Relaxed structures from a DFT study of these cases:
- a 2-atom Ir cluster on TiN(111), with a full layer of NH in the places of the next N
- a single Ir adatom on TiN(111), with a full layer of NH in the places of the next N
- a 3-atom Ir cluster on TiN(111), with a full layer of NH in the places of the next N
- a 4-atom Ir cluster on TiN(111), with a full layer of NH in the places of the next N
- a 5-atom Ir cluster on TiN(111), with a full layer of NH in the places of the next N
- a 6-atom Ir cluster on TiN(111), with a full layer of NH in the places of the next N

They can include metastable forms and reference structures, such as a clean host or a free molecule. Learned potentials proposed many of the starting structures, and made any amorphous part.

A slab (H12Ir6N48O12Ti48, net moment 4.7 μB), relaxed in r2SCAN+rVV10 with the first 48 atoms held:
126
Lattice="10.3475 0 0 -5.1737 8.9612 0 0 0 28.9" pbc="T T F"
O 1.725 0 2
O 6.898 0 2
O -0.862 1.494 2
O 4.311 1.494 2
O 1.725 2.987 2
O 6.898 2.987 2
O -0.862 4.481 2
O 4.311 4.481 2
O -3.449 5.974 2
O 1.725 5.974 2
O -0.862 7.468 2
O 4.311 7.468 2
Ti 3.449 0 2.95
Ti 8.623 0 2.95
Ti 0.862 1.494 2.95
Ti 6.036 1.494 2.95
Ti -1.725 2.987 2.95
Ti 3.449 2.987 2.95
Ti 0.862 4.481 2.95
Ti 6.036 4.481 2.95
Ti -1.725 5.974 2.95
Ti 3.449 5.974 2.95
Ti -4.312 7.468 2.95
Ti 0.862 7.468 2.95
N 0 0 4.17
N 5.174 0 4.17
N 2.587 1.494 4.17
N 7.761 1.494 4.17
N 0 2.987 4.17
N 5.174 2.987 4.17
N -2.587 4.481 4.17
N 2.587 4.481 4.17
N 0 5.974 4.17
N 5.174 5.974 4.17
N -2.587 7.468 4.17
N 2.587 7.468 4.17
Ti 1.725 0 5.389
Ti 6.898 0 5.389
Ti -0.862 1.494 5.389
Ti 4.311 1.494 5.389
Ti 1.725 2.987 5.389
Ti 6.898 2.987 5.389
Ti -0.862 4.481 5.389
Ti 4.311 4.481 5.389
Ti -3.449 5.974 5.389
Ti 1.725 5.974 5.389
Ti -0.862 7.468 5.389
Ti 4.311 7.468 5.389
N 3.449 0.008 6.602
N 8.62 0 6.609
N 0.867 1.499 6.611
N 6.037 1.497 6.61
N -1.721 2.988 6.613
N 3.453 2.989 6.609
N 0.861 4.478 6.607
N 6.037 4.481 6.61
N -1.73 5.975 6.607
N 3.444 5.973 6.607
N 0.857 7.468 6.601
N 6.032 7.47 6.605
Ti 0.001 0.008 7.82
Ti 2.599 1.503 7.842
Ti 7.763 1.505 7.841
Ti 0.004 2.992 7.843
Ti 5.176 3 7.834
Ti 2.579 4.476 7.821
Ti 7.753 4.481 7.837
Ti -0.002 5.974 7.809
Ti 5.165 5.984 7.82
Ti -2.595 7.486 7.8
Ti 2.569 7.465 7.823
Ti -0.006 8.957 7.827
N 1.728 0.006 9.046
N 1.711 5.964 9.049
N 6.88 5.971 9.036
N -0.866 7.473 9.037
N 4.315 7.453 9.026
N 1.725 8.956 9.036
N -0.862 1.505 9.057
N 4.323 1.504 9.051
N 1.73 2.99 9.062
N 6.905 3.006 9.072
N -0.876 4.464 9.051
N 4.323 4.486 9.059
Ti 6.027 1.474 10.213
Ti -1.709 6.028 10.201
Ti 3.484 8.915 10.221
Ti 3.445 0.022 10.288
Ti 0.856 1.479 10.276
Ti 3.415 3.004 10.263
Ti 8.61 2.983 10.311
Ti 0.857 4.519 10.252
Ti 6.027 4.491 10.346
Ti 3.451 5.967 10.277
Ti -4.299 7.47 10.275
Ti 0.87 7.48 10.295
N -0.016 5.981 11.346
N -2.576 7.484 11.335
N 2.586 7.461 11.341
N 5.189 8.931 11.328
N 5.188 0.01 11.357
N 7.817 1.367 11.4
N 2.598 1.509 11.366
N 2.561 4.477 11.362
N -2.589 4.59 11.384
N 5.15 6.008 11.357
N -0.042 2.916 11.527
N 5.224 2.958 11.487
H 7.185 0.92 12.069
H -2.062 5.105 12.1
H 4.557 2.61 12.181
H 0.569 3.386 12.201
H 10.26 0.026 12.339
H 5.122 0.03 12.373
H 2.489 1.469 12.377
H 2.636 4.546 12.375
H -0.002 5.999 12.364
H 5.185 6.056 12.373
H -2.592 7.433 12.352
H 2.629 7.507 12.356
Ir 6.647 3.667 12.912
Ir 8.796 2.415 12.961
Ir 7.441 4.734 14.97
Ir 7.962 1.44 15.055
Ir 6.037 2.748 15.102
Ir -0.978 3.442 15.098

A slab (H12Ir6N48O12Ti48, net moment 4.7 μB), relaxed in RPBE with the first 48 atoms held:
126
Lattice="10.3475 0 0 -5.1737 8.9612 0 0 0 28.9" pbc="T T F"
O 1.725 0 2
O 6.898 0 2
O -0.862 1.494 2
O 4.311 1.494 2
O 1.725 2.987 2
O 6.898 2.987 2
O -0.862 4.481 2
O 4.311 4.481 2
O -3.449 5.974 2
O 1.725 5.974 2
O -0.862 7.468 2
O 4.311 7.468 2
Ti 3.449 0 2.95
Ti 8.623 0 2.95
Ti 0.862 1.494 2.95
Ti 6.036 1.494 2.95
Ti -1.725 2.987 2.95
Ti 3.449 2.987 2.95
Ti 0.862 4.481 2.95
Ti 6.036 4.481 2.95
Ti -1.725 5.974 2.95
Ti 3.449 5.974 2.95
Ti -4.312 7.468 2.95
Ti 0.862 7.468 2.95
N 0 0 4.17
N 5.174 0 4.17
N 2.587 1.494 4.17
N 7.761 1.494 4.17
N 0 2.987 4.17
N 5.174 2.987 4.17
N -2.587 4.481 4.17
N 2.587 4.481 4.17
N 0 5.974 4.17
N 5.174 5.974 4.17
N -2.587 7.468 4.17
N 2.587 7.468 4.17
Ti 1.725 0 5.389
Ti 6.898 0 5.389
Ti -0.862 1.494 5.389
Ti 4.311 1.494 5.389
Ti 1.725 2.987 5.389
Ti 6.898 2.987 5.389
Ti -0.862 4.481 5.389
Ti 4.311 4.481 5.389
Ti -3.449 5.974 5.389
Ti 1.725 5.974 5.389
Ti -0.862 7.468 5.389
Ti 4.311 7.468 5.389
N 3.449 0 6.637
N 8.623 0.002 6.64
N 0.863 1.492 6.639
N 6.037 1.495 6.64
N -1.725 2.987 6.639
N 3.451 2.986 6.64
N 0.863 4.479 6.636
N 6.035 4.481 6.64
N -1.726 5.974 6.636
N 3.45 5.974 6.639
N 0.863 7.47 6.636
N 6.034 7.468 6.639
Ti 0 0 7.88
Ti 5.175 0.003 7.873
Ti 2.588 1.491 7.877
Ti 7.761 1.496 7.881
Ti 0.003 2.984 7.871
Ti 5.174 2.987 7.882
Ti 2.588 4.478 7.872
Ti 7.759 4.481 7.873
Ti 0.001 5.973 7.862
Ti 5.17 5.975 7.881
Ti -2.589 7.468 7.872
Ti 2.589 7.47 7.874
N 1.724 0.001 9.122
N 6.899 0.001 9.12
N -0.863 1.493 9.123
N 4.311 1.494 9.123
N 1.725 2.987 9.118
N 6.898 2.987 9.125
N -0.862 4.479 9.108
N 4.313 4.481 9.125
N -3.45 5.974 9.118
N 1.726 5.973 9.108
N -0.863 7.468 9.108
N 4.311 7.468 9.126
Ti 3.445 0.005 10.382
Ti 0.856 1.502 10.385
Ti 6.03 1.484 10.393
Ti 3.445 2.995 10.385
Ti 8.622 2.986 10.384
Ti 0.858 4.487 10.371
Ti 6.05 4.477 10.393
Ti -1.722 5.979 10.368
Ti 3.453 5.972 10.389
Ti -4.301 7.469 10.387
Ti 0.858 7.468 10.363
Ti 3.446 8.949 10.392
N 0.001 5.976 11.433
N 0.001 0.001 11.468
N 2.584 1.497 11.466
N 7.76 1.49 11.467
N -0.002 2.993 11.463
N 5.173 2.985 11.469
N -2.58 4.482 11.461
N 2.583 4.485 11.464
N 5.178 5.974 11.468
N -2.583 7.468 11.463
N 2.582 7.462 11.462
N -0.001 8.956 11.462
H 0.014 0.007 12.489
H 2.583 1.495 12.487
H 7.765 1.5 12.489
H 0.002 3.049 12.492
H 5.164 2.982 12.491
H 2.514 4.499 12.492
H -2.455 4.558 12.484
H 0.018 5.986 12.47
H 5.184 5.976 12.489
H -2.533 7.435 12.493
H 2.465 7.402 12.482
H -0.02 8.883 12.491
Ir -1.151 5.285 14.882
Ir 0.882 6.463 14.886
Ir -2.311 7.267 15.378
Ir -0.257 8.457 15.377
Ir -0.017 3.308 15.451
Ir 2.036 4.499 15.458

A slab (H12Ir6N48O12Ti48, net moment 0.2 μB), relaxed in PBEsol with the first 48 atoms held:
126
Lattice="10.3475 0 0 -5.1737 8.9612 0 0 0 28.9" pbc="T T F"
O 1.725 0 2
O 6.898 0 2
O -0.862 1.494 2
O 4.311 1.494 2
O 1.725 2.987 2
O 6.898 2.987 2
O -0.862 4.481 2
O 4.311 4.481 2
O -3.449 5.974 2
O 1.725 5.974 2
O -0.862 7.468 2
O 4.311 7.468 2
Ti 3.449 0 2.95
Ti 8.623 0 2.95
Ti 0.862 1.494 2.95
Ti 6.036 1.494 2.95
Ti -1.725 2.987 2.95
Ti 3.449 2.987 2.95
Ti 0.862 4.481 2.95
Ti 6.036 4.481 2.95
Ti -1.725 5.974 2.95
Ti 3.449 5.974 2.95
Ti -4.312 7.468 2.95
Ti 0.862 7.468 2.95
N 0 0 4.17
N 5.174 0 4.17
N 2.587 1.494 4.17
N 7.761 1.494 4.17
N 0 2.987 4.17
N 5.174 2.987 4.17
N -2.587 4.481 4.17
N 2.587 4.481 4.17
N 0 5.974 4.17
N 5.174 5.974 4.17
N -2.587 7.468 4.17
N 2.587 7.468 4.17
Ti 1.725 0 5.389
Ti 6.898 0 5.389
Ti -0.862 1.494 5.389
Ti 4.311 1.494 5.389
Ti 1.725 2.987 5.389
Ti 6.898 2.987 5.389
Ti -0.862 4.481 5.389
Ti 4.311 4.481 5.389
Ti -3.449 5.974 5.389
Ti 1.725 5.974 5.389
Ti -0.862 7.468 5.389
Ti 4.311 7.468 5.389
N 3.449 0.001 6.59
N 8.623 0.003 6.593
N 0.864 1.491 6.592
N 6.037 1.496 6.593
N 3.451 2.985 6.593
N 8.622 2.986 6.592
N 0.864 4.478 6.589
N 6.034 4.482 6.593
N -1.725 5.974 6.588
N 3.45 5.974 6.592
N 0.864 7.469 6.589
N 6.033 7.468 6.592
Ti 5.177 0.004 7.785
Ti 10.345 0.002 7.797
Ti 2.588 1.491 7.797
Ti 7.76 1.496 7.805
Ti 0.004 2.98 7.786
Ti 5.176 2.99 7.799
Ti 2.591 4.477 7.785
Ti 7.758 4.482 7.788
Ti 0.002 5.971 7.775
Ti 5.169 5.975 7.801
Ti -2.588 7.465 7.782
Ti 2.591 7.47 7.788
N 1.724 0.005 9.01
N 6.899 0.001 9.011
N 4.309 1.497 9.013
N 9.485 1.491 9.017
N 1.725 2.986 9.009
N 6.9 2.986 9.019
N -0.861 4.483 8.992
N 4.314 4.482 9.017
N -3.448 5.972 9.007
N 1.725 5.974 8.992
N -0.863 7.467 8.992
N 4.31 7.464 9.017
Ti 3.443 0.004 10.249
Ti 0.857 4.485 10.235
Ti -1.724 5.993 10.238
Ti -4.291 7.468 10.245
Ti 0.851 7.482 10.224
Ti 0.845 1.514 10.265
Ti 6.022 1.477 10.267
Ti -1.72 2.983 10.252
Ti 3.436 3.01 10.257
Ti 6.058 4.478 10.258
Ti 3.452 5.963 10.265
Ti 3.443 8.944 10.258
N 0.002 5.975 11.246
N 2.584 1.499 11.304
N 7.759 1.488 11.304
N -0.005 2.995 11.288
N 5.172 2.987 11.303
N -2.577 4.483 11.294
N 2.582 4.488 11.29
N 5.184 5.974 11.304
N -2.581 7.47 11.281
N 2.579 7.458 11.298
N -5.173 8.958 11.3
N -0.006 8.955 11.285
H 2.603 1.486 12.331
H 7.78 1.505 12.331
H 5.159 3.017 12.328
H -2.377 4.61 12.314
H 0.052 6.017 12.3
H 5.21 5.985 12.33
H 2.382 7.361 12.316
H 5.185 8.918 12.324
H 0.001 3.113 12.38
H 2.43 4.507 12.378
H -2.503 7.426 12.375
H -0.069 8.831 12.372
Ir 0.009 3.369 14.436
Ir 2.054 4.556 14.431
Ir -1.142 5.382 14.392
Ir 0.869 6.548 14.378
Ir -2.32 7.376 14.439
Ir -0.271 8.563 14.435

A slab (H12Ir6N48O12Ti48, net moment 4.2 μB), relaxed in RPBE with the first 48 atoms held:
126
Lattice="10.3475 0 0 -5.1737 8.9612 0 0 0 28.9" pbc="T T F"
O 1.725 0 2
O 6.898 0 2
O -0.862 1.494 2
O 4.311 1.494 2
O 1.725 2.987 2
O 6.898 2.987 2
O -0.862 4.481 2
O 4.311 4.481 2
O -3.449 5.974 2
O 1.725 5.974 2
O -0.862 7.468 2
O 4.311 7.468 2
Ti 3.449 0 2.95
Ti 8.623 0 2.95
Ti 0.862 1.494 2.95
Ti 6.036 1.494 2.95
Ti -1.725 2.987 2.95
Ti 3.449 2.987 2.95
Ti 0.862 4.481 2.95
Ti 6.036 4.481 2.95
Ti -1.725 5.974 2.95
Ti 3.449 5.974 2.95
Ti -4.312 7.468 2.95
Ti 0.862 7.468 2.95
N 0 0 4.17
N 5.174 0 4.17
N 2.587 1.494 4.17
N 7.761 1.494 4.17
N 0 2.987 4.17
N 5.174 2.987 4.17
N -2.587 4.481 4.17
N 2.587 4.481 4.17
N 0 5.974 4.17
N 5.174 5.974 4.17
N -2.587 7.468 4.17
N 2.587 7.468 4.17
Ti 1.725 0 5.389
Ti 6.898 0 5.389
Ti -0.862 1.494 5.389
Ti 4.311 1.494 5.389
Ti 1.725 2.987 5.389
Ti 6.898 2.987 5.389
Ti -0.862 4.481 5.389
Ti 4.311 4.481 5.389
Ti -3.449 5.974 5.389
Ti 1.725 5.974 5.389
Ti -0.862 7.468 5.389
Ti 4.311 7.468 5.389
N 3.449 0.007 6.636
N 8.619 0 6.643
N 0.868 1.499 6.646
N 6.038 1.498 6.645
N -1.72 2.987 6.647
N 3.455 2.989 6.642
N 0.862 4.478 6.641
N 6.038 4.48 6.643
N -1.731 5.973 6.641
N 3.445 5.974 6.641
N 0.856 7.467 6.636
N 6.032 7.469 6.639
Ti 0 0.009 7.876
Ti 2.602 1.505 7.901
Ti 7.763 1.504 7.9
Ti 0.005 2.993 7.903
Ti 5.176 3 7.895
Ti 2.581 4.474 7.88
Ti 7.754 4.477 7.902
Ti -0.007 5.971 7.867
Ti 5.167 5.982 7.88
Ti -2.595 7.485 7.858
Ti 2.569 7.467 7.879
Ti -0.005 8.958 7.886
N 1.727 0.008 9.118
N -0.861 1.503 9.131
N 4.326 1.507 9.129
N 1.729 2.991 9.139
N 6.908 3.004 9.149
N -0.877 4.464 9.13
N 4.325 4.484 9.137
N 1.709 5.963 9.121
N 6.881 5.967 9.114
N -0.867 7.472 9.11
N 4.314 7.454 9.099
N 1.726 8.96 9.114
Ti 6.03 1.478 10.308
Ti 0.859 4.523 10.345
Ti -1.712 6.027 10.295
Ti 3.484 8.917 10.318
Ti 3.446 0.022 10.378
Ti 0.854 1.477 10.369
Ti 3.408 3.005 10.358
Ti 8.617 2.977 10.411
Ti 3.453 5.965 10.366
Ti -4.3 7.471 10.365
Ti 0.87 7.481 10.382
Ti 6.025 4.486 10.45
N 5.193 8.924 11.445
N 5.189 0.01 11.475
N 2.6 1.509 11.488
N 2.554 4.477 11.485
N -2.607 4.57 11.525
N -0.017 5.98 11.466
N 5.147 6.008 11.476
N -2.576 7.487 11.453
N 2.584 7.457 11.457
N 7.843 1.375 11.557
N -0.068 2.879 11.699
N 5.255 2.966 11.652
H 7.164 0.925 12.185
H -2.046 5.085 12.221
H 4.553 2.598 12.305
H 0.574 3.379 12.327
H 5.112 0.014 12.495
H 10.266 0.039 12.46
H 2.486 1.463 12.502
H 2.637 4.554 12.501
H 0.013 6.015 12.488
H 5.173 6.063 12.497
H -2.597 7.447 12.474
H 2.627 7.49 12.476
Ir 6.623 3.702 13.15
Ir 8.767 2.433 13.168
Ir 7.418 4.771 15.242
Ir 7.979 1.445 15.312
Ir -0.963 3.469 15.334
Ir 6.014 2.76 15.366

A slab (H12Ir6N48O12Ti48, net moment 3.5 μB), relaxed in PBEsol with the first 48 atoms held:
126
Lattice="10.3475 0 0 -5.1737 8.9612 0 0 0 28.9" pbc="T T F"
O 1.725 0 2
O 6.898 0 2
O -0.862 1.494 2
O 4.311 1.494 2
O 1.725 2.987 2
O 6.898 2.987 2
O -0.862 4.481 2
O 4.311 4.481 2
O -3.449 5.974 2
O 1.725 5.974 2
O -0.862 7.468 2
O 4.311 7.468 2
Ti 3.449 0 2.95
Ti 8.623 0 2.95
Ti 0.862 1.494 2.95
Ti 6.036 1.494 2.95
Ti -1.725 2.987 2.95
Ti 3.449 2.987 2.95
Ti 0.862 4.481 2.95
Ti 6.036 4.481 2.95
Ti -1.725 5.974 2.95
Ti 3.449 5.974 2.95
Ti -4.312 7.468 2.95
Ti 0.862 7.468 2.95
N 0 0 4.17
N 5.174 0 4.17
N 2.587 1.494 4.17
N 7.761 1.494 4.17
N 0 2.987 4.17
N 5.174 2.987 4.17
N -2.587 4.481 4.17
N 2.587 4.481 4.17
N 0 5.974 4.17
N 5.174 5.974 4.17
N -2.587 7.468 4.17
N 2.587 7.468 4.17
Ti 1.725 0 5.389
Ti 6.898 0 5.389
Ti -0.862 1.494 5.389
Ti 4.311 1.494 5.389
Ti 1.725 2.987 5.389
Ti 6.898 2.987 5.389
Ti -0.862 4.481 5.389
Ti 4.311 4.481 5.389
Ti -3.449 5.974 5.389
Ti 1.725 5.974 5.389
Ti -0.862 7.468 5.389
Ti 4.311 7.468 5.389
N 3.45 0.008 6.59
N 8.62 -0.001 6.596
N 0.868 1.499 6.598
N 6.037 1.497 6.597
N -1.721 2.988 6.6
N 3.453 2.989 6.597
N 0.861 4.478 6.595
N 6.037 4.481 6.597
N -1.73 5.974 6.594
N 3.444 5.973 6.594
N 0.857 7.468 6.59
N 6.033 7.469 6.592
Ti 0.002 0.008 7.799
Ti 2.6 1.504 7.823
Ti 7.762 1.504 7.817
Ti 0.005 2.993 7.821
Ti 5.176 3.001 7.814
Ti 2.58 4.477 7.802
Ti 7.754 4.48 7.817
Ti -0.005 5.973 7.791
Ti 5.166 5.984 7.801
Ti -2.595 7.486 7.783
Ti 2.57 7.465 7.804
Ti -0.005 8.958 7.809
N 1.728 0.007 9.014
N -0.863 1.506 9.02
N 4.325 1.506 9.021
N 1.728 2.992 9.031
N 6.904 3.005 9.037
N -0.876 4.464 9.02
N 4.323 4.485 9.027
N 1.71 5.962 9.018
N 6.88 5.97 9.005
N 4.317 7.449 8.994
N -0.865 7.474 9.005
N 1.725 8.958 9.005
Ti 3.446 0.022 10.243
Ti 0.856 1.474 10.225
Ti 6.031 1.47 10.17
Ti 3.411 3.003 10.22
Ti 0.859 4.521 10.212
Ti -1.711 6.033 10.161
Ti 3.455 5.967 10.235
Ti -4.302 7.474 10.233
Ti 0.871 7.479 10.246
Ti 3.487 8.909 10.17
Ti 8.607 2.981 10.263
Ti 6.028 4.491 10.302
N 5.194 0.012 11.317
N 2.6 1.51 11.324
N 2.553 4.475 11.323
N -2.59 4.601 11.347
N -0.017 5.981 11.307
N 5.148 6.01 11.315
N -2.574 7.489 11.294
N 2.586 7.459 11.295
N 5.189 8.932 11.285
N 7.837 1.354 11.376
N -0.059 2.889 11.505
N 5.222 2.961 11.462
H 7.154 0.887 12.001
H 4.524 2.581 12.126
H 0.582 3.393 12.145
H -2.027 5.123 12.053
H 5.113 0.028 12.341
H 10.229 0.079 12.3
H 2.464 1.462 12.34
H 2.653 4.554 12.341
H 0.005 6.003 12.334
H 5.212 6.027 12.342
H -2.607 7.424 12.318
H 2.642 7.517 12.317
Ir 6.633 3.676 12.825
Ir 8.775 2.429 12.895
Ir 7.408 4.755 14.872
Ir 7.963 1.478 15.003
Ir 6.027 2.779 15.023
Ir -1.006 3.47 15.024
